Relaxed surfaces of Al2In2Pd7Pt (Pm)

Miller indices refer to the conventional cell with roughly a = 5.6 Å, b = 4.1 Å, c = 8.1 Å, beta = 90.0°. A slab's termination, or an adsorbate's site, needn't be the most stable one. Unless it was free, the lattice is the bulk crystal's, which may come from another functional.

A (210) slab (10 Al, 10 In, 35 Pd and 5 Pt atoms), relaxed in r2SCAN with the first 12 atoms held:
60
Lattice="8.0523 0 0 -0.0023 9.9913 0 0 0 24.3482" pbc="T T F"
In 7.208 4.824 11.839
Pd 5.749 7.344 11.807
Pd 6.223 2.301 11.877
Al 4.895 9.791 11.881
Pt 7.524 9.784 11.892
Pd 4.568 4.633 12.122
Pd 0.544 7.064 12.22
Al 0.816 1.916 12.446
Pd 3.472 1.913 12.45
Pd 1.733 4.349 12.542
In 3.181 6.866 12.513
Pd 2.237 9.392 12.471
In 7.227 7.888 7.082
Pd 5.78 0.526 7.301
Pd 6.293 5.353 7.313
Pt 7.461 2.847 7.459
Al 4.887 2.888 7.456
Pd 4.581 7.629 7.562
Pd 0.514 0.123 7.697
In 3.143 9.905 7.658
Pd 2.238 2.51 7.809
Pd 3.522 5.027 7.848
Al 0.895 4.916 7.904
Pd 1.746 7.429 7.916
Pd 6.208 8.812 9.531
In 7.199 1.328 9.609
Pd 5.786 3.935 9.573
Al 4.886 6.336 9.631
Pt 7.542 6.344 9.568
Pd 4.525 1.156 9.744
Pd 0.578 3.558 10.017
Al 0.799 8.49 10.062
Pd 3.445 8.493 10.114
Pd 1.766 0.904 10.227
In 3.208 3.423 10.168
Pd 2.238 5.947 10.164
Pd 5.779 0.796 14.12
Pt 7.497 3.198 14.232
Pd 6.21 5.737 14.166
In 7.226 8.261 14.166
Al 4.887 3.233 14.276
Pd 4.594 8.131 14.35
Pd 0.496 0.545 14.594
In 3.169 0.364 14.743
Al 0.797 5.368 14.685
Pd 2.24 2.885 14.827
Pd 3.479 5.376 14.789
Pd 1.771 7.775 14.776
Pd 5.764 4.313 16.458
Pt 7.554 6.668 16.485
Al 4.982 6.789 16.45
Pd 6.251 9.216 16.509
Pd 4.533 1.685 16.561
In 7.169 1.807 16.704
Pd 0.551 4.094 16.777
Al 0.79 8.8 16.879
Pd 3.424 8.846 16.895
Pd 1.73 1.166 17.024
Pd 2.252 6.367 17.043
In 3.183 3.863 17.278

A (013) slab (10 Al, 10 In, 35 Pd and 5 Pt atoms), relaxed in r2SCAN with the first 12 atoms held:
60
Lattice="5.5975 0 0 0.0033 14.7971 0 0 0 23.7788" pbc="T T F"
Pd 3.954 4.415 11.682
Pd 1.669 11.809 11.674
Pd 2.166 2.033 11.81
In 2.521 6.939 11.771
Pd 3.448 9.43 11.808
In 3.108 14.338 11.771
Al 5.238 2.18 12.038
Pd 5.243 7.097 12.014
Pt 0.373 14.511 12.038
Pd 1.071 4.69 12.105
Al 0.359 9.608 12.083
Pd 4.553 12.066 12.07
In 3.125 6.38 7.071
In 2.495 13.761 7.112
Pd 3.361 1.522 7.315
Pd 1.676 3.87 7.345
Pd 2.218 8.909 7.327
Pd 3.92 11.211 7.349
Pd 4.553 4.164 7.585
Pt 0.316 6.649 7.594
Pd 1.04 11.552 7.611
Pd 5.298 14.045 7.576
Al 0.25 1.783 7.711
Al 5.33 9.121 7.676
Pd 1.688 0.43 9.399
Pd 3.918 7.833 9.423
In 3.119 2.999 9.523
Pd 2.178 5.517 9.541
In 2.491 10.394 9.531
Pd 3.452 12.902 9.536
Pd 4.559 0.73 9.82
Pt 0.381 3.195 9.836
Al 5.225 5.645 9.787
Pd 5.223 10.565 9.814
Al 0.37 13.068 9.83
Pd 1.05 8.148 9.855
Pd 1.66 8.342 13.93
Pd 3.974 0.945 13.954
In 2.5 3.494 14.036
In 3.126 10.884 14.029
Pd 3.426 6.009 14.1
Pd 2.201 13.405 14.097
Pd 5.189 3.613 14.162
Pt 0.418 11.034 14.2
Pd 1.141 1.203 14.343
Al 0.384 6.093 14.307
Pd 4.49 8.583 14.297
Al 5.237 13.481 14.282
Pd 1.732 4.892 16.2
Pd 3.941 12.274 16.181
Pd 3.411 2.473 16.318
Al 0.412 2.66 16.326
Pd 2.245 9.845 16.313
Al 5.216 9.974 16.328
Pd 5.238 0.133 16.393
Pd 4.619 5.021 16.427
Pt 0.426 7.523 16.38
Pd 1.071 12.418 16.445
In 2.496 14.732 16.519
In 3.191 7.337 16.567

A (100) slab (4 Al, 4 In, 14 Pd and 2 Pt atoms), relaxed in r2SCAN with the first 8 atoms held:
24
Lattice="4.1381 0 0 0 8.0523 0 0 0 24.95" pbc="T T F"
Pd 0 5.813 10.733
Pd 2.069 2.301 11.33
Pd 2.069 7.506 11.828
In 2.069 4.869 12.182
In 0 0.842 12.767
Pd 0 3.481 13.109
Pd 0 6.317 13.616
Pd 2.069 1.827 14.213
In 0 0.876 7.2
Pd 0 3.564 7.712
Pd 0 6.367 8.1
Pd 2.069 1.883 8.604
Pd 2.069 4.628 9.249
Al 2.069 7.232 9.311
Pt 0 0.572 10.037
Al 0 3.22 10.097
Al 2.069 7.297 14.835
Pd 2.069 4.612 14.895
Al 0 3.136 15.625
Pt 0 0.562 15.698
Pd 0 5.843 16.335
Pd 2.069 2.322 16.854
Pd 2.069 7.541 17.228
In 2.069 4.862 17.734

A (001) slab (4 Al, 4 In, 14 Pd and 2 Pt atoms), relaxed in r2SCAN with the first 10 atoms held:
24
Lattice="4.1381 0 0 0 5.5975 0 0 0 29.3473" pbc="T T F"
Al 2.069 5.238 11.47
Pd 0 3.954 12.387
Pd 0 1.071 12.892
In 2.069 2.521 13.836
Pd 2.069 5.243 14.125
Pd 0 3.448 15.222
Al 0 0.359 15.55
Pd 2.069 1.669 16.404
Pd 2.069 4.553 16.876
In 0 3.108 17.862
Pd 0 3.405 7.186
Al 0 0.347 7.68
Pd 2.069 1.747 8.276
Pd 2.069 4.637 8.631
In 0 3.149 9.77
Pt 0 0.379 10.184
Pd 2.069 2.187 11.177
Pt 0 0.381 18.176
Pd 2.069 2.162 19.261
Al 2.069 5.161 19.435
Pd 0 3.877 20.503
Pd 0 1.083 20.871
Pd 2.069 5.187 21.878
In 2.069 2.479 21.977

A (101) slab (12 Al, 12 In, 42 Pd and 6 Pt atoms), relaxed in r2SCAN with the first 26 atoms held:
72
Lattice="8.2762 0 0 0 9.8048 0 0 0 28.131" pbc="T T F"
Pd 0 4.826 11.767
Pd 4.138 4.826 11.767
Pd 2.069 6.751 12.615
Pd 6.207 6.751 12.615
Pd 2.069 0.788 13.015
Pd 6.207 0.788 13.015
In 0 2.464 12.993
In 4.138 2.464 12.993
Pd 0 8.577 13.082
Pd 4.138 8.577 13.082
Pd 2.069 4.098 13.618
Pd 6.207 4.098 13.618
Al 0 5.988 14.014
Al 4.138 5.988 14.014
In 2.069 8.629 14.811
In 6.207 8.629 14.811
Pd 0 0.832 15.162
Pd 4.138 0.832 15.162
Pt 0 3.837 15.526
Pt 4.138 3.837 15.526
Pd 2.069 6.034 15.577
Pd 6.207 6.034 15.577
Al 2.069 2.318 15.693
Al 6.207 2.318 15.693
Pd 0 8.02 16.364
Pd 4.138 8.02 16.364
Pd 0 1.928 7.385
In 0 9.159 8.141
Pd 2.082 3.545 8.23
Pd 6.194 3.545 8.23
In 4.138 9.227 8.19
Pd 0 5.458 8.511
Pd 4.138 5.409 8.551
Pd 2.087 7.654 8.674
Pd 6.189 7.654 8.674
Pd 2.075 0.876 8.992
Pd 6.201 0.876 8.992
Al 4.138 2.702 9.363
Al 0 2.898 9.581
In 2.065 5.453 10.189
In 6.211 5.453 10.189
Pd 0 7.472 10.562
Pd 4.138 7.458 10.592
Pt 4.138 0.645 10.916
Pt 0 0.65 10.947
Pd 2.102 2.812 11.012
Pd 6.174 2.812 11.012
Al 2.066 8.93 11.046
Al 6.211 8.93 11.046
Pd 2.082 0.2 17.191
Pd 6.194 0.2 17.191
In 0 5.643 17.539
In 4.138 5.625 17.571
Pd 0 1.969 17.725
Pd 2.067 3.925 17.68
Pd 6.21 3.925 17.68
Pd 4.138 2 17.754
Pd 2.077 7.336 18.088
Pd 6.199 7.336 18.088
Al 0 9.208 18.571
Al 4.138 9.174 18.621
In 1.893 2.059 19.666
In 6.383 2.059 19.666
Pd 4.138 4.044 19.784
Pd 0 4.108 19.754
Pt 0 6.996 19.97
Pt 4.138 6.996 20.009
Al 2.081 5.64 20.067
Al 6.195 5.64 20.067
Pd 1.979 9.125 20.087
Pd 6.297 9.125 20.087
Pd 4.138 0.99 20.473

A (10-1) slab (6 Al, 6 In, 21 Pd and 3 Pt atoms), relaxed in r2SCAN with the first 12 atoms held:
36
Lattice="4.1381 0 0 0 9.8086 0 0 0 27.3222" pbc="T T F"
Al 2.069 2.951 11.765
Pd 0 0.967 12.127
Pd 2.069 5.516 12.711
Pd 0 7.505 12.748
In 2.069 9.173 12.779
Pt 0 3.636 13.131
Pd 2.069 1.732 13.993
Al 0 5.803 14.62
Pd 2.069 7.38 14.849
Pd 0 9.543 14.783
Pd 2.069 4.354 15.208
In 0 2.336 15.557
Al 2.069 6.208 7.591
Pd 0 4.374 7.694
In 2.069 2.498 7.931
Pd 0 0.821 8.18
Pd 2.069 8.783 8.174
Pt 0 6.954 8.647
Pd 2.069 4.694 9.569
Pd 0 2.847 10.128
Al 0 9.053 10.091
Pd 2.069 0.83 10.238
Pd 2.069 7.532 10.628
In 0 5.516 10.976
Al 2.069 9.524 16.37
Pd 0 7.566 16.716
Pd 2.069 2.301 17.274
Pd 0 4.347 17.302
In 2.069 5.991 17.467
Pt 0 0.423 17.711
Pd 2.069 8.381 18.64
Al 0 2.6 19.11
Pd 0 6.393 19.297
Pd 2.069 4.066 19.394
Pd 2.069 1.127 19.729
In 0 9.055 20.248
